Relaxed point defects in ZnMoN2 (P63mc)

Each is one defect in a periodic cell, named by the atoms that it adds and removes. Nearby atoms may have rearranged, and its site needn't be the most stable one. Unless it was free, the lattice is the bulk crystal's, which may come from another functional.

One interstitial O atom (Mo18N36OZn18), relaxed in r2SCAN with the lattice free:
73
Lattice="4.3808 7.5877 0 4.3808 -7.5877 0 0 0 -11.4919" pbc="T T T"
Zn 4.382 -5.905 -11.464
N 4.382 -4.211 -10.226
N 2.926 -1.688 -10.219
N 5.839 -1.688 -10.219
N 1.469 0.836 -10.226
N 4.382 0.836 -10.219
N 7.296 0.836 -10.226
N 2.928 3.373 -10.217
N 5.836 3.373 -10.217
N 4.382 5.891 -10.217
Mo 4.382 -5.905 -8.879
Mo 2.92 -3.372 -8.892
Mo 5.845 -3.372 -8.892
Mo 1.464 -0.85 -8.892
Mo 7.301 -0.85 -8.892
Mo 4.382 -0.847 -8.876
Mo 2.926 1.683 -8.892
Mo 5.838 1.683 -8.892
Mo 4.382 4.212 -8.872
N 4.382 -4.187 -7.715
N 2.919 -1.691 -7.66
N 5.845 -1.691 -7.66
N 1.489 0.824 -7.715
N 4.382 0.843 -7.66
N 7.275 0.824 -7.715
N 2.917 3.366 -7.659
N 5.848 3.366 -7.659
N 4.382 5.904 -7.659
Zn 4.382 -3.942 -5.853
Zn 1.701 0.701 -5.853
Zn 7.063 0.701 -5.853
Zn 2.923 -1.689 -5.761
Zn 5.842 -1.689 -5.761
Zn 4.382 0.839 -5.761
Zn 2.915 3.365 -5.765
Zn 5.85 3.365 -5.765
Zn 4.382 5.906 -5.765
O 4.382 -5.905 -5.526
N 4.382 -0.847 -4.453
N 4.382 4.212 -4.467
N 2.942 -3.388 -4.449
N 5.822 -3.388 -4.449
N 1.461 -0.823 -4.449
N 7.303 -0.823 -4.449
N 2.901 1.671 -4.449
N 5.863 1.671 -4.449
N 4.382 -5.905 -4.134
Mo 2.919 -1.691 -3.118
Mo 5.846 -1.691 -3.118
Mo 4.382 0.843 -3.118
Mo 2.925 3.371 -3.127
Mo 5.839 3.371 -3.127
Mo 4.382 5.894 -3.127
Mo 4.382 -4.195 -3.048
Mo 1.483 0.828 -3.048
Mo 7.282 0.828 -3.048
N 2.898 -3.358 -1.891
N 5.867 -3.358 -1.891
N 1.465 -0.876 -1.891
N 7.3 -0.876 -1.891
N 4.382 -0.847 -1.906
N 2.949 1.695 -1.891
N 5.815 1.695 -1.891
N 4.382 4.212 -1.914
N 4.382 -5.905 -1.827
Zn 2.913 -3.371 -0.013
Zn 5.851 -3.371 -0.013
Zn 1.462 -0.857 -0.013
Zn 7.303 -0.857 -0.013
Zn 4.382 -0.847 -0.02
Zn 2.931 1.688 -0.013
Zn 5.834 1.688 -0.013
Zn 4.382 4.212 -0.024
